Relaxed structures: In0.0625Al0.5Ga0.4375As/AlAs on GaAs(110)

Each layer is strained to the substrate's lattice, and an alloy is one quasirandom cell.

A superlattice of the two layers (Al48As64Ga14In2), relaxed in r2SCAN:
128
Lattice="7.9917 0 0 0 11.302 0 0 0 32.1936" pbc="T T T"
In 0.002 0.01 0.996
As 1.993 4.227 1.019
As 5.998 4.226 1.019
Ga 3.997 5.644 1.015
Al 7.991 5.654 1.021
As 2.091 9.795 1.016
As 5.905 9.798 1.015
Ga 3.997 11.298 1.026
As 3.996 1.405 3.04
Al 2.015 2.846 3.049
As 3.992 7.032 3.046
As 0.003 7.056 3.037
As 0 1.487 3.125
Al 5.977 2.845 3.05
Al 2.012 8.459 3.053
Ga 5.978 8.453 3.052
Al 0 0.003 5.056
As 2.009 4.253 5.052
As 5.985 4.253 5.052
Al 3.998 5.648 5.052
Al 0 5.655 5.052
As 1.995 9.881 5.056
As 5.997 9.879 5.055
Ga 3.998 11.295 5.057
As 0.004 1.487 6.984
As 3.994 1.406 7.07
Ga 5.976 2.847 7.06
Al 2.015 2.853 7.057
As 3.996 7.031 7.059
As 0 7.053 7.068
Ga 2.013 8.455 7.059
Ga 5.979 8.453 7.058
In 0.004 0.014 9.111
As 1.995 4.23 9.089
As 5.997 4.231 9.09
Ga 3.998 5.647 9.088
Al 0 5.656 9.084
As 2.09 9.799 9.092
As 5.909 9.803 9.09
Ga 3.999 11.296 9.083
As 3.995 1.41 11.096
Al 2.017 2.857 11.124
Al 5.974 2.852 11.124
As 3.993 7.018 11.127
As 0.001 7.053 11.1
Al 2.015 8.449 11.119
Ga 5.973 8.446 11.117
As 0.001 1.503 11.233
Ga 3.997 -0.001 13.109
As 2.004 4.251 13.136
As 5.988 4.25 13.134
Al 7.99 5.658 13.117
As 1.994 9.888 13.107
As 5.997 9.888 13.107
Al 0 0.008 13.154
Al 3.997 5.655 13.15
As 3.991 1.409 15.121
Al 1.996 2.83 15.129
Ga 5.993 2.823 15.129
As -0.001 7.067 15.123
As 3.995 7.077 15.138
Ga 1.997 8.491 15.124
Ga 5.994 8.49 15.123
As 0.003 1.408 15.155
Al 3.997 0.003 17.129
As 1.999 4.242 17.133
As 5.992 4.243 17.134
Al 0 5.658 17.13
Al 3.995 5.66 17.137
As 1.997 9.895 17.137
As 5.994 9.893 17.138
Al 7.99 0.003 17.151
As 0 1.417 19.148
As 3.995 1.413 19.138
Al 1.998 2.832 19.14
Al 5.992 2.831 19.139
As -0.001 7.064 19.14
As 3.996 7.064 19.144
Al 1.998 8.479 19.139
Al 5.993 8.479 19.14
Al -0.001 0.005 21.147
Al 3.995 0.005 21.147
As 1.998 4.24 21.147
As 5.993 4.241 21.146
Al 0 5.656 21.148
Al 3.995 5.656 21.148
As 1.997 9.89 21.146
As 5.993 9.89 21.146
As 0 1.418 23.146
As 3.995 1.414 23.156
Al 1.998 2.832 23.154
Al 5.992 2.832 23.153
As 0 7.064 23.156
As 3.995 7.065 23.153
Al 1.998 8.481 23.153
Al 5.993 8.481 23.154
Al 0 0.003 25.142
Al 3.996 0.004 25.163
As 1.999 4.24 25.162
As 5.992 4.24 25.161
Al 0 5.657 25.165
Al 3.996 5.659 25.159
As 1.997 9.891 25.159
As 5.994 9.891 25.16
As 0 1.408 27.141
As 3.996 1.407 27.177
Al 1.997 2.824 27.164
Al 5.994 2.824 27.163
As 0 7.068 27.174
As 3.996 7.079 27.158
Al 1.996 8.487 27.17
Al 5.996 8.488 27.171
Al 0 0.003 29.145
Al 3.996 5.653 29.147
Al 3.996 0.001 29.19
As 2.005 4.246 29.16
As 5.988 4.246 29.16
Al 0 5.654 29.179
As 1.998 9.885 29.188
As 5.994 9.885 29.19
As 0.001 1.5 31.065
As 3.997 1.41 31.202
Al 2.018 2.855 31.176
Al 5.975 2.855 31.176
As 3.995 7.021 31.17
As 0 7.052 31.198
Al 2.014 8.448 31.179
Al 5.977 8.445 31.18
